Relaxed structures from a DFT study of Et2S adsorbed on α-cristobalite SiO2(101) with 4.9 single silanols per nm²

They can include metastable forms and reference structures, such as a clean host or a free molecule. Learned potentials proposed many of the starting structures, and made any amorphous part.

A slab (C4H26O64SSi32), relaxed in r2SCAN+rVV10 with the first 40 atoms held:
127
Lattice="12.8567 0 0 -2.0524 12.6918 0 0 0 29" pbc="T T F"
H 7.08 2.814 5
H 3.353 5.987 5
H -0.375 9.16 5
H 8.755 12.333 5
H 1.73 0.184 5.474
H 10.859 3.357 5.474
H 7.132 6.53 5.474
H 3.405 9.703 5.474
O 5.86 1.102 6.332
O 2.133 4.275 6.332
O 11.262 7.448 6.332
O 7.535 10.621 6.332
Si 6.589 2.542 6.355
Si 2.862 5.715 6.355
Si -0.866 8.888 6.355
Si 8.264 12.061 6.355
Si 2.254 0.294 6.843
O 9.267 0.518 6.773
Si 11.383 3.467 6.843
O 5.539 3.691 6.773
Si 7.656 6.64 6.843
O 1.812 6.864 6.773
Si 3.929 9.813 6.843
O 10.941 10.037 6.773
O 0 2.816 6.898
O 9.129 5.989 6.898
O 5.402 9.162 6.898
O 1.675 12.335 6.898
Si 5.232 0.017 7.345
O 2.383 1.84 7.29
Si 1.505 3.19 7.345
O 11.512 5.013 7.29
Si 10.634 6.363 7.345
O 7.785 8.186 7.29
Si 6.907 9.536 7.345
O 4.058 11.358 7.29
O 7.806 2.577 7.414
O 4.078 5.75 7.414
O 0.351 8.923 7.414
O 9.48 12.096 7.414
Si 5.373 4.891 7.849
Si 9.105 1.721 7.855
O 10.41 2.672 7.865
O 6.68 5.842 7.866
Si 1.652 8.066 7.853
O 2.954 9.022 7.862
Si 10.779 11.238 7.855
O -0.774 12.192 7.864
O 5.272 0.657 8.822
O 1.523 3.828 8.825
O 10.668 6.975 8.836
O 6.929 10.17 8.828
O 5.131 4.315 9.338
O 8.903 1.179 9.366
O 1.475 7.505 9.357
O 10.581 10.673 9.357
Si 4.587 0.389 10.25
O 0.067 2.155 10.23
O 5.51 8.47 10.242
O 1.753 11.664 10.202
Si 0.852 3.576 10.265
O 9.195 5.322 10.258
Si 10.011 6.724 10.286
Si 6.275 9.898 10.273
O 3.554 1.584 10.576
O -0.161 4.78 10.613
O 9.001 7.947 10.599
O 5.243 11.093 10.621
Si 9.361 1.368 10.908
Si 5.634 4.485 10.865
Si 1.943 7.712 10.895
Si 11.052 10.872 10.895
O 7.103 3.845 11.025
O 10.837 0.764 11.141
O 3.416 7.104 11.145
O -0.324 10.278 11.126
O 5.765 6.04 11.28
O 2.056 9.277 11.287
O -1.704 12.437 11.287
O 5.737 0.398 11.39
Si 12.386 1.132 11.372
O 9.454 2.917 11.365
O 2.017 3.571 11.387
Si 8.615 4.306 11.382
O 11.161 6.727 11.42
Si 4.97 7.442 11.383
O 7.436 9.922 11.398
Si 1.221 10.653 11.36
Si 3.328 2.695 11.733
O 8.321 0.544 11.839
O 4.604 3.686 11.828
Si -0.351 5.896 11.783
O 0.886 6.936 11.829
Si 8.758 9.054 11.754
O 10.016 10.07 11.845
Si 5.006 12.228 11.752
O -0.275 1.839 12.831
O 8.747 5.094 12.788
O 5.215 8.13 12.843
O 1.435 11.391 12.804
O 3.002 1.939 13.141
H 3.236 1.003 13.195
H 0.633 1.891 13.158
H -0.664 4.239 13.235
O -0.468 5.182 13.228
H 6.125 8.093 13.169
O 8.418 8.309 13.16
H 2.328 11.326 13.172
O 4.665 11.525 13.182
H 8.756 7.41 13.268
H 5.009 10.637 13.33
H 7.108 2.447 13.533
H 8.694 4.589 13.643
H 9.931 2.094 13.87
H 5.865 4.408 14.49
C 6.982 2.556 14.614
H 4.866 2.959 14.559
C 9.758 2.117 14.947
C 5.776 3.419 14.943
H 6.888 1.557 15.046
H 9.39 1.137 15.257
S 8.462 3.335 15.325
H 11.369 3.49 15.418
H 11.818 1.783 15.456
C 11.025 2.492 15.696
H 5.672 3.545 16.022
H 10.86 2.482 16.774

A slab (C4H26O64SSi32), relaxed in r2SCAN+rVV10 with the first 40 atoms held:
127
Lattice="12.8567 0 0 -2.0524 12.6918 0 0 0 29" pbc="T T F"
H 7.08 2.814 5
H 3.353 5.987 5
H -0.375 9.16 5
H 8.755 12.333 5
H 1.73 0.184 5.474
H 10.859 3.357 5.474
H 7.132 6.53 5.474
H 3.405 9.703 5.474
O 5.86 1.102 6.332
O 2.133 4.275 6.332
O 11.262 7.448 6.332
O 7.535 10.621 6.332
Si 6.589 2.542 6.355
Si 2.862 5.715 6.355
Si -0.866 8.888 6.355
Si 8.264 12.061 6.355
Si 2.254 0.294 6.843
O 9.267 0.518 6.773
Si 11.383 3.467 6.843
O 5.539 3.691 6.773
Si 7.656 6.64 6.843
O 1.812 6.864 6.773
Si 3.929 9.813 6.843
O 10.941 10.037 6.773
O 0 2.816 6.898
O 9.129 5.989 6.898
O 5.402 9.162 6.898
O 1.675 12.335 6.898
Si 5.232 0.017 7.345
O 2.383 1.84 7.29
Si 1.505 3.19 7.345
O 11.512 5.013 7.29
Si 10.634 6.363 7.345
O 7.785 8.186 7.29
Si 6.907 9.536 7.345
O 4.058 11.358 7.29
O 7.806 2.577 7.414
O 4.078 5.75 7.414
O 0.351 8.923 7.414
O 9.48 12.096 7.414
Si 1.647 8.065 7.848
Si 9.105 1.718 7.854
O 10.408 2.673 7.864
Si 5.377 4.894 7.854
O 6.681 5.845 7.864
O 2.954 9.016 7.866
Si 10.782 11.239 7.852
O -0.774 12.196 7.862
O 5.263 0.656 8.825
O 1.54 3.832 8.823
O 10.639 6.993 8.832
O 6.938 10.147 8.836
O 1.414 7.49 9.338
O 8.909 1.145 9.353
O 5.171 4.341 9.359
O 10.611 10.676 9.355
O 0.068 2.154 10.203
O 1.793 11.637 10.222
Si 4.604 0.376 10.264
Si 0.859 3.566 10.254
O 9.195 5.333 10.268
Si 9.981 6.752 10.284
O 5.489 8.48 10.27
Si 6.286 9.892 10.287
O 3.558 1.559 10.609
O -0.162 4.766 10.595
O 8.977 7.963 10.639
O 5.266 11.107 10.603
Si 9.383 1.345 10.891
Si 5.64 4.518 10.899
Si 1.918 7.665 10.863
Si 11.088 10.892 10.89
O 3.381 7.014 11.041
O 10.862 0.745 11.122
O 7.112 3.904 11.118
O -0.297 10.281 11.142
O 9.487 2.909 11.279
O 2.058 9.221 11.274
O -1.653 12.459 11.272
O 5.761 0.401 11.393
Si 12.405 1.133 11.357
O 2.013 3.562 11.39
Si 8.653 4.287 11.389
O 5.732 6.066 11.354
O 11.154 6.747 11.398
Si 4.901 7.458 11.385
O 7.438 9.911 11.418
Si 1.257 10.62 11.373
Si 3.33 2.691 11.743
Si -0.388 5.881 11.749
O 8.344 0.542 11.838
O 4.599 3.69 11.825
O 0.88 6.884 11.83
Si 8.79 9.095 11.794
O 10.034 10.124 11.833
Si 5.03 12.225 11.75
O -0.239 1.86 12.806
O 5.053 8.228 12.8
O 1.507 11.318 12.827
O 8.8 4.95 12.865
H 2.424 11.3 13.14
H 0.654 1.796 13.172
O 2.998 1.986 13.174
H -0.469 4.208 13.23
O -0.673 5.149 13.174
H 9.695 5.099 13.194
O 4.681 11.49 13.161
H 3.33 1.091 13.309
O 8.7 8.439 13.267
H 5.05 10.608 13.293
H 8.122 7.68 13.382
H 4.732 7.775 13.626
H 3.949 4.877 13.921
H 2.103 6.306 13.957
H 6.357 5.526 14.067
H 2.208 8.798 14.101
H 6.138 3.854 14.57
H 0.627 8.212 14.619
C 5.907 4.889 14.83
C 4.403 5.08 14.893
C 2.218 6.798 14.924
C 1.69 8.22 14.868
S 3.989 6.793 15.339
H 3.949 4.414 15.629
H 1.687 6.207 15.672
H 6.38 5.114 15.786
H 1.812 8.731 15.824

A slab (C4H26O64SSi32), relaxed in r2SCAN+rVV10 with the first 40 atoms held:
127
Lattice="12.8567 0 0 -2.0524 12.6918 0 0 0 29" pbc="T T F"
H 7.08 2.814 5
H 3.353 5.987 5
H -0.375 9.16 5
H 8.755 12.333 5
H 1.73 0.184 5.474
H 10.859 3.357 5.474
H 7.132 6.53 5.474
H 3.405 9.703 5.474
O 5.86 1.102 6.332
O 2.133 4.275 6.332
O 11.262 7.448 6.332
O 7.535 10.621 6.332
Si 6.589 2.542 6.355
Si 2.862 5.715 6.355
Si -0.866 8.888 6.355
Si 8.264 12.061 6.355
Si 2.254 0.294 6.843
O 9.267 0.518 6.773
Si 11.383 3.467 6.843
O 5.539 3.691 6.773
Si 7.656 6.64 6.843
O 1.812 6.864 6.773
Si 3.929 9.813 6.843
O 10.941 10.037 6.773
O 0 2.816 6.898
O 9.129 5.989 6.898
O 5.402 9.162 6.898
O 1.675 12.335 6.898
Si 5.232 0.017 7.345
O 2.383 1.84 7.29
Si 1.505 3.19 7.345
O 11.512 5.013 7.29
Si 10.634 6.363 7.345
O 7.785 8.186 7.29
Si 6.907 9.536 7.345
O 4.058 11.358 7.29
O 7.806 2.577 7.414
O 4.078 5.75 7.414
O 0.351 8.923 7.414
O 9.48 12.096 7.414
Si 1.646 8.065 7.849
Si 9.105 1.718 7.856
O 10.408 2.673 7.864
Si 5.376 4.894 7.856
O 6.682 5.844 7.865
O 2.954 9.014 7.866
Si 10.781 11.239 7.853
O -0.774 12.195 7.862
O 5.267 0.653 8.825
O 1.542 3.829 8.824
O 10.649 6.993 8.829
O 6.943 10.148 8.836
O 1.397 7.493 9.338
O 8.909 1.157 9.36
O 5.17 4.354 9.368
O 10.605 10.679 9.356
O 0.072 2.15 10.206
O 1.787 11.641 10.225
Si 4.606 0.376 10.264
Si 0.861 3.562 10.255
O 9.198 5.326 10.252
Si 9.985 6.745 10.275
O 5.494 8.478 10.26
Si 6.291 9.89 10.287
O 3.572 1.572 10.598
O -0.161 4.762 10.592
O 8.976 7.953 10.621
O 5.271 11.104 10.603
Si 9.375 1.351 10.9
Si 5.628 4.535 10.912
Si 1.906 7.666 10.862
Si 11.077 10.889 10.892
O 3.373 7.017 11.012
O 10.857 0.759 11.133
O 7.104 3.932 11.138
O -0.306 10.282 11.138
O 9.47 2.914 11.303
O 2.046 9.221 11.279
O -1.667 12.454 11.283
O 5.762 0.396 11.394
Si 12.403 1.136 11.364
O 2.013 3.559 11.393
Si 8.65 4.301 11.389
O 5.713 6.081 11.379
O 11.151 6.741 11.395
Si 4.883 7.475 11.378
O 7.44 9.901 11.422
Si 1.248 10.621 11.374
Si 3.333 2.69 11.744
Si -0.39 5.875 11.748
O 8.341 0.539 11.843
O 4.591 3.703 11.843
O 0.878 6.877 11.835
Si 8.788 9.073 11.787
O 10.024 10.114 11.83
Si 5.029 12.218 11.754
O -0.234 1.868 12.81
O 4.993 8.275 12.78
O 1.491 11.324 12.827
O 8.825 5.001 12.852
H 0.659 1.794 13.173
O 3 1.955 13.159
H -0.485 4.186 13.207
O -0.69 5.129 13.164
H 9.729 5.064 13.189
O 8.681 8.373 13.239
H 2.399 11.278 13.161
O 4.685 11.476 13.161
H 3.317 1.05 13.269
H 8.426 7.445 13.264
H 5.016 10.573 13.262
H 3.044 5.414 13.464
H 4.641 7.833 13.6
H 5.557 5.325 13.998
H 1.88 6.39 14.346
C 2.712 5.694 14.467
H 1.469 3.968 14.781
H 6.854 7.257 14.996
C 5.47 5.59 15.054
C 2.293 4.483 15.28
S 4.024 6.676 15.252
H 3.106 3.765 15.383
H 7.59 5.695 15.38
C 6.711 6.32 15.538
H 5.305 4.676 15.625
H 1.96 4.78 16.275
H 6.641 6.555 16.601

The free adsorbate (C4H10S), relaxed in r2SCAN+rVV10:
15
C4H10S
C -2.164 1.373 0.062
C -1.024 0.42 -0.258
S 0.497 1.012 0.533
C 1.707 -0.151 -0.151
C 1.559 -1.583 0.338
H -3.09 1.022 -0.396
H -1.954 2.375 -0.314
H -2.324 1.442 1.139
H -1.257 -0.584 0.102
H -0.854 0.366 -1.336
H 2.675 0.258 0.145
H 1.656 -0.098 -1.242
H 0.601 -2.009 0.039
H 2.346 -2.212 -0.084
H 1.624 -1.629 1.425
